Relaxed structures from a DFT study of a 5-layer stack of H-MoTe2 in AbA BcB AbA BcB AbA stacking; sites lettered from the bottom, anions in capitals

They can include metastable forms, forms that only their symmetry keeps from distorting, and reference structures, such as a clean host or a free molecule. Many lattices were held, and may come from another functional.

A free-standing sheet (5 Mo and 10 Te atoms), relaxed in r2SCAN+rVV10:
15
Lattice="3.0624 -1.7681 0 3.0624 1.7681 0 0 0 45" pbc="T T F"
Te 0 0 6.378
Mo 2.042 0 8.175
Te 0 0 9.975
Te 2.042 0 13.543
Mo 4.083 0 15.341
Te 2.042 0 17.14
Te 0 0 20.701
Mo 2.042 0 22.5
Te 0 0 24.299
Te 2.042 0 27.86
Mo 4.083 0 29.659
Te 2.042 0 31.457
Te 0 0 35.025
Mo 2.042 0 36.825
Te 0 0 38.622

A free-standing sheet (5 Mo and 10 Te atoms), relaxed in rev-vdW-DF2:
15
Lattice="3.0509 -1.7614 0 3.0509 1.7614 0 0 0 45" pbc="T T F"
Te 0 0 6.525
Mo 2.034 0 8.34
Te 0 0 10.159
Te 2.034 0 13.601
Mo 4.068 0 15.418
Te 2.034 0 17.236
Te 0 0 20.682
Mo 2.034 0 22.5
Te 0 0 24.318
Te 2.034 0 27.764
Mo 4.068 0 29.582
Te 2.034 0 31.399
Te 0 0 34.841
Mo 2.034 0 36.66
Te 0 0 38.475

A free-standing sheet (5 Mo and 10 Te atoms), relaxed in optB86b-vdW:
15
Lattice="3.047 -1.7592 0 3.047 1.7592 0 0 0 45" pbc="T T F"
Te 0 0 6.512
Mo 2.031 0 8.327
Te 0 0 10.147
Te 2.031 0 13.593
Mo 4.063 0 15.412
Te 2.031 0 17.23
Te 0 0 20.681
Mo 2.031 0 22.5
Te 0 0 24.319
Te 2.031 0 27.77
Mo 4.063 0 29.588
Te 2.031 0 31.407
Te 0 0 34.853
Mo 2.031 0 36.673
Te 0 0 38.488

A free-standing sheet (5 Mo and 10 Te atoms), relaxed in LDA:
15
Lattice="3.0005 -1.7324 0 3.0005 1.7324 0 0 0 45" pbc="T T F"
Te 0 0 6.814
Mo 2 0 8.612
Te 0 0 10.418
Te 2 0 13.748
Mo 4.001 0 15.551
Te 2 0 17.354
Te 0 0 20.697
Mo 2 0 22.5
Te 0 0 24.303
Te 2 0 27.646
Mo 4.001 0 29.449
Te 2 0 31.252
Te 0 0 34.582
Mo 2 0 36.388
Te 0 0 38.186
